Relaxed point defects in La2AlS (Cmcm)

Each is one defect in a periodic cell, named by the atoms that it adds and removes. Nearby atoms may have rearranged, and its site needn't be the most stable one. Unless it was free, the lattice is the bulk crystal's, which may come from another functional.

One Al vacancy (Al11La24S12), relaxed in r2SCAN:
47
Lattice="4.2028 0 -8.6552 8.4056 0 8.6552 -2.1014 -12.2385 8.6552" pbc="T T T"
La 4.421 -1.793 -5.646
Al 2.334 -0.879 -3.352
Al 6.083 -0.874 -3.144
La 4.203 -7.614 -1.108
S 4.195 -4.712 -1.071
La 8.359 -1.782 -1.028
La 3.988 -1.789 -0.852
La 2.276 -10.533 1.031
Al 10.585 -0.848 1.027
S 2.116 -7.633 1.075
S 6.293 -7.55 1.086
La 2.095 -4.793 1.082
La 6.28 -4.643 1.101
Al 6.223 -0.831 1.137
La 0.005 -7.613 3.213
La 8.385 -7.62 3.237
S 0 -4.717 3.236
S 8.418 -4.718 3.239
La 4.02 -1.783 3.228
La 8.446 -1.789 3.195
La 4.218 -7.607 3.272
S 4.193 -4.713 3.265
Al 4.217 -11.364 3.414
La 2.108 -10.347 5.397
S 2.105 -7.458 5.403
S 6.308 -7.53 5.433
S 10.502 -7.54 5.386
La 2.074 -4.57 5.419
La 6.304 -4.61 5.411
La 10.532 -4.621 5.395
Al 6.301 -0.921 5.409
La 6.286 -10.46 5.558
Al 0.024 -11.361 7.4
S 8.416 -4.732 7.548
Al 4.059 -11.489 7.647
Al 8.518 -11.498 7.557
La 4.19 -7.595 7.605
La 8.421 -7.632 7.572
S 4.193 -4.704 7.58
La 8.589 -1.791 7.581
La 6.299 -10.531 9.738
S 6.302 -7.57 9.733
La 6.333 -4.651 9.717
La 1.945 -10.473 9.785
Al 8.538 -11.498 11.825
Al 4.08 -11.488 11.92
La 6.321 -10.474 13.927
